Relaxed structures: Fm-3m KBr(100) on Cmce KO(010)

2 cells of KBr(100) on 1 of KO(010), with [010] along [001]; the film is strained by +1.8% and −1.9% in the plane and +0.3% along its normal. The learned potential PET-MAD placed the film on the substrate, for up to three pairs of terminations. DFT then relaxed up to 6 Å on each side of the interface, with the rest of the substrate held and the rest of the film rigid, and the same atoms of each slab alone.

The interface (12 Br, 36 K and 24 O atoms), relaxed in r2SCAN+rVV10:
72
Lattice="6.4235 0 0 0 6.6636 0 0 0 51.2" pbc="T T F"
K 4.815 1.672 6.662
K 4.81 5.008 6.662
O 0.306 0.004 7.022
O 2.901 3.335 7.018
O 5.886 0.002 8.283
O 3.747 3.333 8.281
K 1.603 1.67 8.62
K 1.606 5.006 8.619
K 4.811 1.672 10.035
K 4.819 5.002 10.034
O 2.767 0 10.444
O 0.442 3.333 10.442
O 3.655 0 11.666
O 5.98 3.332 11.666
K 1.606 1.666 12.153
K 1.606 4.998 12.153
K 4.818 1.666 13.407
K 4.818 4.998 13.407
O 0.443 0 13.894
O 2.768 3.332 13.894
O 5.98 0 15.121
O 3.655 3.332 15.121
K 1.606 1.666 15.608
K 1.606 4.998 15.608
K 4.818 1.666 16.863
K 4.818 4.998 16.863
O 2.768 0 17.35
O 0.443 3.332 17.35
O 3.655 0 18.577
O 5.98 3.332 18.577
K 1.606 1.666 19.064
K 1.606 4.998 19.064
K 4.818 1.666 20.318
K 4.818 4.998 20.318
O 0.443 0 20.805
O 2.768 3.332 20.805
O 5.988 0 22.031
O 3.648 3.332 22.03
K 1.603 1.671 22.441
K 1.61 5.003 22.441
K 4.82 1.669 23.857
K 4.816 5.003 23.857
O 2.756 0.006 24.187
O 0.456 3.339 24.184
O 3.538 0.007 25.472
O 6.097 3.339 25.469
K 1.604 1.673 25.739
K 1.607 5.003 25.74
K 3.552 0.009 28.063
K 6.061 3.342 28.054
Br 0.262 0.009 28.204
Br 2.929 3.339 28.211
K 0.046 0.017 31.427
Br 3.258 0.016 31.403
K 3.113 3.348 31.431
Br 6.324 3.349 31.399
K 3.179 0.019 34.685
Br 6.391 0.019 34.685
Br 3.179 3.351 34.685
K 6.391 3.351 34.685
Br 3.179 0.019 37.967
K 6.391 0.019 37.967
K 3.179 3.351 37.967
Br 6.391 3.351 37.967
Br 6.399 0.021 41.238
Br 3.187 3.353 41.238
K 3.188 0.024 41.251
K 6.399 3.356 41.251
Br 3.182 0.021 44.53
K 6.393 0.02 44.5
K 3.182 3.352 44.5
Br 6.394 3.353 44.53

The strained slab of Fm-3m KBr(100) alone (12 Br and 12 K atoms), relaxed in r2SCAN+rVV10:
24
Lattice="6.4235 0 0 0 6.6636 0 0 0 30.24" pbc="T T F"
Br 6.386 0.025 6.917
Br 3.185 3.355 6.919
K 3.178 0.021 6.95
K 6.393 3.354 6.95
Br 3.179 0.018 10.21
K 6.394 0.02 10.193
K 3.174 3.348 10.195
Br 6.389 3.353 10.211
K 3.172 0.021 13.478
Br 6.383 0.021 13.478
Br 3.172 3.353 13.478
K 6.383 3.353 13.478
Br 3.172 0.021 16.761
K 6.383 0.021 16.761
K 3.172 3.353 16.761
Br 6.383 3.353 16.761
K 3.18 0.026 20.044
Br 6.391 0.024 20.031
Br 3.179 3.356 20.031
K 6.392 3.358 20.044
Br 3.174 0.023 23.323
K 6.386 0.022 23.293
K 3.174 3.354 23.293
Br 6.386 3.355 23.323
